Relaxed structures: P63/mmc Ru(10-10) on Cmc21 SrBi2Ta2O9(110)

6 cells of Ru(10-10) on 1 of SrBi2Ta2O9(110), with [1-210] along [001]; the film is strained by +2.2% and −0.9% in the plane and −0.3% along its normal. The learned potential PET-MAD placed the film on the substrate, for up to three pairs of terminations. DFT then relaxed up to 6 Å on each side of the interface, with the rest of the substrate held and the rest of the film rigid, and the same atoms of each slab alone.

The interface (Bi16O72Ru60Sr8Ta16), relaxed in r2SCAN+rVV10:
172
Lattice="5.518 0 0 0 12.6828 0 0 0 46.08" pbc="T T F"
O 1.288 2.88 6.655
O 1.29 6.803 7.49
Bi 5.273 12.46 7.508
O 3.264 0.934 7.554
O 3.148 4.703 7.728
Ta 2.679 2.717 7.802
Sr 0.076 4.666 7.92
O 1.182 10.9 8.27
O 4.048 10.924 8.274
Ta 2.616 6.498 8.678
O 4.353 2.807 9.19
O 1.596 2.759 9.315
Bi 5.343 9.416 9.327
O 2.967 8.201 9.37
O 0.129 0.379 9.502
Bi 2.545 11.751 9.66
O 1.507 5.699 9.936
O 4.311 5.867 9.911
Ta 0.049 2.052 10.457
O 1.322 10.308 10.88
O 4.072 10.301 10.938
Sr 2.893 3.949 11.036
O 0.139 3.878 11.27
Ta 0.047 5.983 11.354
O 0.293 7.828 11.399
O 1.54 1.565 11.755
O 4.296 1.582 11.835
Bi 2.533 8.765 11.789
O 1.605 5.697 12.618
Bi 5.305 11.14 12.709
O 4.364 5.646 12.848
O 2.911 12.071 13.106
Ta 2.833 1.266 13.176
O 2.891 3.369 13.403
Sr 0.034 3.321 13.616
O 1.296 9.641 13.564
O 4.055 9.617 13.671
Ta 2.833 5.368 14.093
O 1.41 1.364 14.519
O 4.169 1.327 14.684
O 2.911 7.098 14.829
Bi 5.305 8.108 14.866
Bi 2.546 10.609 15.083
O 0.152 11.62 15.121
O 1.41 4.707 15.266
O 4.169 4.671 15.431
Ta 0.073 0.667 15.857
Sr 2.792 2.714 16.333
O 1.296 9.101 16.279
O 4.055 9.077 16.385
O 0.132 2.666 16.547
Ta 0.073 4.769 16.773
O 0.152 6.647 16.844
O 1.605 0.389 17.101
Bi 2.546 7.578 17.24
O 4.364 0.338 17.332
O 1.605 4.49 18.018
Bi 5.305 9.933 18.109
O 4.364 4.439 18.248
O 2.911 10.864 18.506
Ta 2.833 0.059 18.576
O 2.891 2.162 18.802
Sr 0.034 2.114 19.016
O 1.296 8.434 18.964
O 4.055 8.41 19.071
Ta 2.833 4.161 19.493
O 1.41 0.157 19.919
O 4.169 0.12 20.083
O 2.911 5.891 20.229
Bi 5.305 6.901 20.266
Bi 2.546 9.402 20.483
O 0.152 10.413 20.521
O 1.41 3.501 20.666
O 4.169 3.464 20.831
Ta 0.073 12.143 21.256
Sr 2.792 1.507 21.733
O 1.296 7.894 21.678
O 4.055 7.87 21.785
O 0.132 1.459 21.947
Ta 0.073 3.562 22.173
O 0.152 5.44 22.244
O 1.605 11.865 22.501
Bi 2.546 6.371 22.64
O 4.364 11.813 22.732
O 1.538 3.179 23.424
O 4.3 3.156 23.549
Bi 5.222 8.784 23.54
O 3.068 9.686 23.901
Ta 2.824 11.555 23.978
O 2.847 0.914 24.207
Sr 0.103 0.931 24.328
O 1.284 7.274 24.526
O 4.046 7.305 24.578
Ta 2.844 3.014 24.848
O 2.818 4.779 25.283
O 1.514 11.475 25.425
O 4.341 11.77 25.377
Bi 5.341 6.109 25.917
O 0.04 9.252 26.036
O 1.494 2.24 26.123
O 4.265 2.336 26.123
Bi 2.516 8.349 26.06
Ta 5.418 10.945 26.734
Sr 2.813 0.304 26.916
O 3.861 7.019 27.399
O 1.131 7.081 27.398
O 0.44 0.165 27.517
Ta 0.078 2.185 27.525
O 0.47 4.09 27.713
O 3.822 10.864 27.725
Bi 2.636 5.014 27.851
O 3.989 1.603 28.583
Ru 0.902 7.51 29.422
Ru 3.709 7.559 29.471
Ru 0.82 11.785 29.486
Ru 3.633 11.557 29.635
Ru 3.639 3.269 29.723
Ru 0.805 3.376 29.694
Ru 5.106 9.548 30.331
Ru 2.21 9.572 30.327
Ru 4.942 1.145 30.371
Ru 2.202 1.165 30.404
Ru 2.26 5.496 30.417
Ru 4.967 5.461 30.393
Ru 2.217 11.727 31.843
Ru 5.03 11.735 31.841
Ru 2.236 3.306 31.91
Ru 5.019 3.298 31.924
Ru 2.256 7.538 31.877
Ru 5.018 7.525 31.876
Ru 0.887 1.161 32.617
Ru 3.602 1.153 32.633
Ru 0.862 5.429 32.648
Ru 3.644 5.408 32.65
Ru 0.868 9.638 32.617
Ru 3.631 9.628 32.598
Ru 0.87 3.287 34.219
Ru 3.625 3.287 34.234
Ru 0.875 7.522 34.202
Ru 3.633 7.523 34.197
Ru 0.867 11.745 34.205
Ru 3.63 11.739 34.193
Ru 2.25 1.179 34.966
Ru 5.009 1.179 34.966
Ru 2.25 5.406 34.966
Ru 5.009 5.406 34.966
Ru 2.25 9.634 34.966
Ru 5.009 9.634 34.966
Ru 2.25 3.291 36.554
Ru 5.009 3.291 36.554
Ru 2.25 7.519 36.554
Ru 5.009 7.519 36.554
Ru 2.25 11.746 36.554
Ru 5.009 11.746 36.554
Ru 0.87 1.178 37.312
Ru 3.629 1.178 37.312
Ru 0.87 5.405 37.312
Ru 3.629 5.405 37.312
Ru 0.87 9.633 37.312
Ru 3.629 9.633 37.312
Ru 0.873 3.29 38.841
Ru 3.632 3.29 38.841
Ru 0.873 7.517 38.841
Ru 3.632 7.517 38.841
Ru 0.873 11.745 38.841
Ru 3.632 11.745 38.841
Ru 2.251 1.175 39.492
Ru 5.01 1.175 39.492
Ru 2.251 5.403 39.492
Ru 5.01 5.403 39.492
Ru 2.251 9.63 39.492
Ru 5.01 9.63 39.492

The strained slab of P63/mmc Ru(10-10) alone (Ru60), relaxed in r2SCAN+rVV10:
60
Lattice="5.518 0 0 0 12.6828 0 0 0 23.04" pbc="T T F"
Ru 0.865 3.306 6.598
Ru 3.624 3.306 6.598
Ru 0.865 7.534 6.598
Ru 3.624 7.534 6.598
Ru 0.865 11.761 6.598
Ru 3.624 11.761 6.598
Ru 2.244 1.192 7.263
Ru 5.003 1.192 7.263
Ru 2.244 5.42 7.263
Ru 5.003 5.42 7.263
Ru 2.244 9.647 7.263
Ru 5.003 9.647 7.263
Ru 2.245 3.306 8.8
Ru 5.004 3.306 8.8
Ru 2.245 7.534 8.8
Ru 5.004 7.534 8.8
Ru 2.245 11.762 8.8
Ru 5.004 11.762 8.8
Ru 0.865 1.192 9.554
Ru 3.624 1.192 9.554
Ru 0.865 5.42 9.554
Ru 3.624 5.42 9.554
Ru 0.865 9.648 9.554
Ru 3.624 9.648 9.554
Ru 0.865 3.306 11.145
Ru 3.624 3.306 11.145
Ru 0.865 7.534 11.145
Ru 3.624 7.534 11.145
Ru 0.865 11.762 11.145
Ru 3.624 11.762 11.145
Ru 2.244 1.193 11.89
Ru 5.003 1.193 11.89
Ru 2.244 5.42 11.89
Ru 5.003 5.42 11.89
Ru 2.244 9.648 11.89
Ru 5.003 9.648 11.89
Ru 2.244 3.305 13.477
Ru 5.003 3.305 13.477
Ru 2.244 7.533 13.477
Ru 5.003 7.533 13.477
Ru 2.244 11.761 13.477
Ru 5.003 11.761 13.477
Ru 0.864 1.192 14.235
Ru 3.623 1.192 14.235
Ru 0.864 5.419 14.235
Ru 3.623 5.419 14.235
Ru 0.864 9.647 14.235
Ru 3.623 9.647 14.235
Ru 0.868 3.304 15.764
Ru 3.627 3.304 15.764
Ru 0.868 7.531 15.764
Ru 3.627 7.531 15.764
Ru 0.868 11.759 15.764
Ru 3.627 11.759 15.764
Ru 2.246 1.19 16.415
Ru 5.005 1.19 16.415
Ru 2.246 5.417 16.415
Ru 5.005 5.417 16.415
Ru 2.246 9.645 16.415
Ru 5.005 9.645 16.415

The interface (Bi16O72Ru60Sr8Ta16), relaxed in r2SCAN+rVV10:
172
Lattice="5.518 0 0 0 12.6828 0 0 0 46.08" pbc="T T F"
O 4.384 2.935 6.656
O 4.402 6.857 7.631
Bi 5.144 12.446 7.559
O 2.932 0.794 7.785
O 2.576 4.728 7.81
Ta 3.066 2.692 7.875
Sr 0.105 4.697 7.925
O 3.942 10.881 8.287
O 1.067 10.964 8.299
Ta 3.025 6.511 8.764
O 1.325 2.687 9.081
O 4.146 2.891 9.364
O 2.636 8.227 9.419
Bi 5.328 9.42 9.365
O 5.325 0.382 9.56
Bi 2.518 11.798 9.655
O 1.29 5.866 9.845
O 4.091 5.793 10.122
Ta 0.131 2.049 10.479
O 1.242 10.315 10.909
O 4.011 10.302 10.955
Sr 2.751 3.953 11.06
O 0.146 3.862 11.269
Ta 0.133 6.027 11.384
O 0.121 7.863 11.487
O 1.548 1.545 11.698
Bi 2.526 8.796 11.777
O 4.291 1.6 11.899
O 1.605 5.697 12.636
Bi 5.305 11.14 12.728
O 4.364 5.646 12.867
O 2.911 12.071 13.124
Ta 2.833 1.266 13.195
O 2.891 3.369 13.421
Sr 0.034 3.321 13.635
O 1.296 9.641 13.583
O 4.055 9.617 13.689
Ta 2.833 5.368 14.111
O 1.41 1.364 14.537
O 4.169 1.327 14.702
O 2.911 7.098 14.847
Bi 5.305 8.108 14.885
Bi 2.546 10.609 15.101
O 0.152 11.62 15.139
O 1.41 4.707 15.284
O 4.169 4.671 15.449
Ta 0.073 0.667 15.875
O 1.296 9.101 16.297
Sr 2.792 2.714 16.352
O 4.055 9.077 16.403
O 0.132 2.666 16.565
Ta 0.073 4.769 16.792
O 0.152 6.647 16.862
O 1.605 0.389 17.119
O 4.364 0.338 17.35
Bi 2.546 7.578 17.259
O 1.605 4.49 18.036
Bi 5.305 9.933 18.127
O 4.364 4.439 18.267
O 2.911 10.864 18.524
Ta 2.833 0.059 18.594
O 2.891 2.162 18.821
Sr 0.034 2.114 19.035
O 1.296 8.434 18.983
O 4.055 8.41 19.089
Ta 2.833 4.161 19.511
O 1.41 0.157 19.937
O 4.169 0.12 20.102
O 2.911 5.891 20.247
Bi 5.305 6.901 20.285
Bi 2.546 9.402 20.501
O 0.152 10.413 20.539
O 1.41 3.501 20.684
O 4.169 3.464 20.849
Ta 0.073 12.143 21.275
O 1.296 7.894 21.697
Sr 2.792 1.507 21.751
O 4.055 7.87 21.803
O 0.132 1.459 21.965
Ta 0.073 3.562 22.191
O 0.152 5.44 22.262
O 1.605 11.865 22.519
Bi 2.546 6.371 22.658
O 4.364 11.813 22.75
O 1.589 3.188 23.372
Bi 5.373 8.73 23.524
O 4.353 3.179 23.629
O 2.938 9.657 23.884
Ta 2.853 11.509 23.983
O 2.844 0.927 24.23
Sr 0.016 0.915 24.348
O 1.4 7.362 24.478
O 4.196 7.239 24.602
Ta 2.828 3.011 24.85
O 2.736 4.783 25.281
O 1.303 11.658 25.288
O 4.135 11.544 25.509
Bi 0.219 6.103 25.911
O 1.35 2.358 26.078
Bi 3.011 8.362 26.125
O 5.426 9.239 26.091
O 4.117 2.25 26.198
Ta 0.165 10.947 26.716
Sr 2.802 0.308 26.907
O 1.7 6.975 27.378
O 4.431 7.08 27.41
O 5.221 0.183 27.524
Ta 0.045 2.207 27.527
O 5.175 4.117 27.723
O 1.786 10.876 27.697
Bi 2.974 5.01 27.846
O 1.663 1.624 28.583
Ru 4.693 7.517 29.425
Ru 1.892 7.555 29.484
Ru 4.798 11.794 29.474
Ru 1.975 11.552 29.617
Ru 1.973 3.284 29.728
Ru 4.805 3.382 29.692
Ru 0.495 9.558 30.324
Ru 3.395 9.582 30.322
Ru 0.673 1.15 30.363
Ru 3.403 1.17 30.393
Ru 0.635 5.464 30.392
Ru 3.349 5.497 30.416
Ru 0.58 11.74 31.833
Ru 3.392 11.734 31.834
Ru 0.585 3.303 31.922
Ru 3.377 3.31 31.909
Ru 0.586 7.531 31.871
Ru 3.349 7.543 31.869
Ru 2.007 1.157 32.627
Ru 4.723 1.164 32.608
Ru 1.963 5.412 32.646
Ru 4.744 5.436 32.647
Ru 1.976 9.634 32.591
Ru 4.739 9.645 32.61
Ru 1.983 3.292 34.23
Ru 4.739 3.291 34.216
Ru 1.975 7.528 34.192
Ru 4.733 7.528 34.199
Ru 1.978 11.744 34.186
Ru 4.741 11.751 34.198
Ru 0.599 1.184 34.961
Ru 3.358 1.184 34.961
Ru 0.599 5.411 34.961
Ru 3.358 5.411 34.961
Ru 0.599 9.639 34.961
Ru 3.358 9.639 34.961
Ru 0.599 3.296 36.549
Ru 3.358 3.296 36.549
Ru 0.599 7.524 36.549
Ru 3.358 7.524 36.549
Ru 0.599 11.752 36.549
Ru 3.358 11.752 36.549
Ru 1.978 1.183 37.307
Ru 4.737 1.183 37.307
Ru 1.978 5.41 37.307
Ru 4.737 5.41 37.307
Ru 1.978 9.638 37.307
Ru 4.737 9.638 37.307
Ru 1.981 3.295 38.836
Ru 4.74 3.295 38.836
Ru 1.981 7.522 38.836
Ru 4.74 7.522 38.836
Ru 1.981 11.75 38.836
Ru 4.74 11.75 38.836
Ru 0.601 1.181 39.487
Ru 3.36 1.181 39.487
Ru 0.601 5.408 39.487
Ru 3.36 5.408 39.487
Ru 0.601 9.636 39.487
Ru 3.36 9.636 39.487

The interface (Bi16O72Ru60Sr8Ta16), relaxed in r2SCAN+rVV10:
172
Lattice="5.518 0 0 0 12.6828 0 0 0 48" pbc="T T F"
O 4.888 2.201 7.424
Bi 0.32 9.381 7.758
O 5.447 12.064 8.267
O 3.933 5.927 8.424
O 0.869 7.466 8.561
Ta 0.062 1.148 8.698
Sr 3.056 3.654 8.665
O 0.527 4.237 9.164
O 1.656 10.076 9.157
O 4.484 9.497 9.302
Ta 5.47 5.964 9.404
O 1.774 1.57 9.538
O 4.438 1.563 10.133
Bi 2.668 8.486 10.21
Bi 5.435 10.914 10.729
O 1.587 6.089 10.866
O 4.462 5.836 11.067
O 2.75 12.109 11.24
Ta 2.801 1.253 11.273
O 2.883 3.492 11.319
Sr 0.026 3.424 11.661
O 1.299 9.51 11.712
O 3.99 9.579 11.819
Ta 2.802 5.403 12.127
O 1.363 1.459 12.546
O 4.122 1.345 12.77
O 2.995 7.088 13.031
Bi 5.258 7.982 13.045
Bi 2.546 10.609 13.177
O 0.152 11.62 13.215
O 1.41 4.707 13.36
O 4.169 4.671 13.525
Ta 0.073 0.667 13.951
Sr 2.792 2.714 14.427
O 1.296 9.101 14.373
O 4.055 9.077 14.479
O 0.132 2.666 14.641
Ta 0.073 4.769 14.867
O 0.152 6.647 14.938
O 1.605 0.389 15.195
Bi 2.546 7.578 15.334
O 4.364 0.338 15.426
O 1.605 4.49 16.112
Bi 5.305 9.933 16.203
O 4.364 4.439 16.342
O 2.911 10.864 16.6
Ta 2.833 0.059 16.67
O 2.891 2.162 16.897
Sr 0.034 2.114 17.11
O 1.296 8.434 17.058
O 4.055 8.41 17.165
Ta 2.833 4.161 17.587
O 1.41 0.157 18.013
O 4.169 0.12 18.178
O 2.911 5.891 18.323
Bi 5.305 6.901 18.36
Bi 2.546 9.402 18.577
O 0.152 10.413 18.615
O 1.41 3.501 18.76
O 4.169 3.464 18.925
Ta 0.073 12.143 19.35
Sr 2.792 1.507 19.827
O 1.296 7.894 19.773
O 4.055 7.87 19.879
O 0.132 1.459 20.041
Ta 0.073 3.562 20.267
O 0.152 5.44 20.338
O 1.605 11.865 20.595
Bi 2.546 6.371 20.734
O 4.364 11.813 20.826
O 1.605 3.283 21.512
Bi 5.305 8.726 21.603
O 4.364 3.232 21.742
O 2.911 9.657 22
Ta 2.833 11.535 22.07
O 2.891 0.955 22.297
Sr 0.034 0.907 22.51
O 1.296 7.227 22.458
O 4.055 7.203 22.565
Ta 2.833 2.954 22.987
O 1.41 11.633 23.413
O 4.15 11.624 23.601
O 2.997 4.671 23.672
Bi 5.336 5.633 23.694
Bi 2.582 8.166 23.953
O 0.102 9.238 24.061
O 1.381 2.326 24.152
O 4.144 2.198 24.359
Ta 0.012 10.972 24.764
O 1.325 6.636 25.079
O 4.108 6.709 25.164
Sr 2.779 0.316 25.269
O 0.178 0.259 25.459
Ta 0.074 2.394 25.666
O 5.503 4.232 25.657
O 1.558 10.671 26.083
Bi 2.757 5.226 26.254
O 4.388 10.707 26.302
Bi 5.472 7.564 26.72
O 1.682 2.102 26.838
O 4.447 1.976 27.251
O 3.237 8.605 27.329
Ta 2.723 10.421 27.502
O 4.258 6.104 27.721
O 1.509 6.299 27.683
O 2.991 12.333 27.83
Sr 0.052 12.364 27.913
Ta 2.858 2.09 28.362
O 2.801 3.823 28.916
O 1.451 10.113 28.934
Bi 2.9 7.127 29.091
O 1.333 1.263 29.358
Ru 2.728 4.991 30.722
Ru 0.022 9.396 30.659
Ru 2.691 9.372 30.651
Ru 2.817 0.829 30.764
Ru 5.437 0.892 30.801
Ru 5.489 5.048 30.768
Ru 4.139 2.967 31.515
Ru 1.306 7.207 31.496
Ru 4.179 7.239 31.523
Ru 1.36 11.436 31.533
Ru 4.134 11.463 31.478
Ru 1.347 2.968 31.554
Ru 1.35 5.085 32.999
Ru 4.106 5.095 32.985
Ru 1.35 9.329 33.004
Ru 4.11 9.345 32.955
Ru 1.343 0.855 33.078
Ru 4.109 0.856 33.063
Ru 5.49 7.218 33.749
Ru 2.721 2.974 33.782
Ru 5.492 2.995 33.769
Ru 2.729 7.211 33.751
Ru 2.734 11.422 33.766
Ru 5.489 11.417 33.77
Ru 2.73 5.102 35.345
Ru 2.729 9.319 35.337
Ru 5.492 9.317 35.344
Ru 2.718 0.867 35.365
Ru 5.5 0.87 35.359
Ru 5.49 5.099 35.351
Ru 1.351 2.98 36.105
Ru 4.11 2.98 36.105
Ru 1.351 7.207 36.105
Ru 4.11 7.207 36.105
Ru 1.351 11.435 36.105
Ru 4.11 11.435 36.105
Ru 1.351 0.865 37.692
Ru 4.11 0.865 37.692
Ru 1.351 5.092 37.692
Ru 4.11 5.092 37.692
Ru 1.351 9.32 37.692
Ru 4.11 9.32 37.692
Ru 2.73 2.978 38.451
Ru 5.489 2.978 38.451
Ru 2.73 7.206 38.451
Ru 5.489 7.206 38.451
Ru 2.73 11.434 38.451
Ru 5.489 11.434 38.451
Ru 2.733 0.863 39.979
Ru 5.492 0.863 39.979
Ru 2.733 5.091 39.979
Ru 5.492 5.091 39.979
Ru 2.733 9.318 39.979
Ru 5.492 9.318 39.979
Ru 1.352 2.976 40.63
Ru 4.111 2.976 40.63
Ru 1.352 7.204 40.63
Ru 4.111 7.204 40.63
Ru 1.352 11.431 40.63
Ru 4.111 11.431 40.63
